Relaxed structures: C2/m Nb2Se(100) on F-43m ZnS(110)

2 cells of Nb2Se(100) on 3 of ZnS(110), with [010] along [1-1-2]; the film is strained by −0.1% and −4.0% in the plane and +1.6% along its normal. The learned potential PET-MAD placed the film on the substrate, for up to three pairs of terminations. DFT then relaxed up to 6 Å on each side of the interface, with the rest of the substrate held and the rest of the film rigid, and the same atoms of each slab alone.

The interface (32 Nb, 30 S, 16 Se and 30 Zn atoms), relaxed in r2SCAN+rVV10:
108
Lattice="3.7975 5.3705 0 -7.595 5.3705 0 0 0 44.8" pbc="T T F"
S -3.799 4.121 6.652
S -0.002 4.121 6.652
S -3.799 9.491 6.652
Zn -1.902 3.067 7.217
Zn 1.896 3.067 7.217
Zn -1.902 8.438 7.217
Zn -3.796 5.366 8.592
Zn 0.002 5.366 8.592
Zn -3.796 10.737 8.592
S -1.898 1.343 8.694
S -5.695 6.714 8.694
S -1.898 6.714 8.694
Zn -1.898 2.696 10.6
Zn 1.9 2.696 10.6
S -3.796 4.047 10.551
S 0.001 4.047 10.551
Zn -1.898 8.066 10.6
S -3.796 9.418 10.551
Zn 0 0 12.47
S -1.899 1.343 12.47
Zn -3.798 5.37 12.47
Zn 0 5.37 12.47
S -5.696 6.713 12.47
S -1.899 6.713 12.47
Zn -1.899 2.685 14.369
Zn 1.899 2.685 14.369
S -3.797 4.028 14.369
S 0 4.028 14.369
Zn -1.899 8.056 14.369
S -3.798 9.398 14.369
Zn 0 0 16.268
S -1.899 1.343 16.268
Zn -3.798 5.37 16.268
Zn 0 5.37 16.268
S -5.696 6.713 16.268
S -1.899 6.713 16.268
Zn -1.899 2.685 18.167
Zn 1.899 2.685 18.167
S -3.797 4.028 18.167
S 0 4.028 18.167
Zn -1.899 8.056 18.167
S -3.798 9.398 18.167
Zn 0.004 0.064 20.031
Zn -0.015 5.345 20.047
S -1.923 6.639 20.004
S 1.865 6.7 20.035
Zn -3.827 5.305 20.125
S -5.679 6.749 20.151
S -0.082 3.958 21.934
Zn -1.945 7.904 21.928
S -3.704 9.397 21.865
Zn -1.961 2.631 21.983
Zn 1.932 2.838 21.991
S -3.878 3.938 22.017
Zn -0.242 5.669 23.457
S 1.953 6.343 23.566
S -2.22 6.668 23.827
Zn -4.209 5.209 24.009
Zn -3.564 10.274 23.971
S -5.449 7.678 24.414
Se -2.016 3.108 26.046
Nb 2.578 5.954 26.034
Nb 0.571 3.185 26.079
Se -0.032 5.674 26.169
Nb -5.972 5.882 26.168
Nb -4.151 8.598 26.326
Se -3.475 6.093 26.916
Se -1.609 8.803 26.877
Nb 0.341 7.454 28.036
Nb -1.557 4.77 28.074
Nb -0.575 2.051 28.375
Nb 1.35 4.732 28.393
Nb -5.36 7.436 28.617
Nb -3.46 10.121 28.636
Nb -4.406 4.737 28.942
Nb -2.496 7.428 28.988
Se -2.44 3.376 30.07
Se -0.53 6.071 30.083
Nb 0.103 3.622 30.842
Nb 2.002 6.307 30.842
Nb -6.546 6.234 30.862
Nb -4.647 8.919 30.862
Se -3.939 6.41 31.021
Se -2.041 9.095 31.021
Se -1.303 4.611 33.091
Se 0.596 7.296 33.091
Nb -0.597 2.101 33.261
Nb 1.301 4.786 33.261
Nb -5.343 7.396 33.284
Nb -3.444 10.082 33.284
Se -4.715 4.962 34.081
Se -2.816 7.647 34.081
Nb -2.763 3.616 35.125
Nb -0.864 6.302 35.125
Nb 0.119 3.585 35.427
Nb 2.018 6.271 35.427
Nb -6.543 6.257 35.729
Nb -4.645 8.943 35.729
Nb -3.688 6.26 36.132
Nb -1.789 8.946 36.132
Se -1.748 4.908 37.257
Se 0.151 7.593 37.257
Nb -1.055 2.399 37.633
Nb 0.844 5.084 37.633
Nb 1.681 2.471 37.974
Nb 3.58 5.156 37.974
Se -5.186 5.312 38.143
Se -3.287 7.997 38.143

The strained slab of C2/m Nb2Se(100) alone (32 Nb and 16 Se atoms), relaxed in r2SCAN+rVV10:
48
Lattice="3.7975 5.3705 0 -7.595 5.3705 0 0 0 25.6" pbc="T T F"
Se -2.059 2.923 6.725
Se -0.161 5.608 6.725
Nb 0.558 3.083 6.887
Nb 2.457 5.769 6.887
Nb -6.219 5.857 7.185
Nb -4.32 8.542 7.185
Se -3.602 6.015 7.592
Se -1.703 8.7 7.592
Nb -1.668 4.666 8.755
Nb 0.23 7.351 8.755
Nb -0.682 1.954 9.121
Nb 1.217 4.639 9.121
Nb -5.468 7.332 9.389
Nb -3.57 10.017 9.389
Nb -4.471 4.614 9.687
Nb -2.573 7.299 9.687
Se -2.522 3.265 10.787
Se -0.623 5.951 10.787
Nb 0.017 3.509 11.582
Nb -6.632 6.121 11.601
Nb 1.916 6.194 11.582
Nb -4.733 8.806 11.601
Se -4.026 6.297 11.761
Se -2.127 8.982 11.761
Se -1.389 4.498 13.831
Se 0.51 7.183 13.831
Nb -0.684 1.988 14
Nb 1.215 4.673 14
Nb -5.43 7.284 14.023
Nb -3.531 9.969 14.023
Se -4.801 4.849 14.82
Se -2.902 7.535 14.82
Nb -2.849 3.504 15.865
Nb -0.95 6.189 15.865
Nb 0.033 3.473 16.167
Nb 1.931 6.158 16.167
Nb -6.63 6.144 16.469
Nb -4.731 8.83 16.469
Nb -3.774 6.147 16.872
Nb -1.876 8.833 16.872
Se -1.834 4.795 17.996
Se 0.064 7.48 17.996
Nb -1.141 2.286 18.373
Nb 0.757 4.971 18.373
Nb 1.595 2.358 18.714
Nb 3.494 5.043 18.714
Se -5.272 5.199 18.883
Se -3.373 7.884 18.883
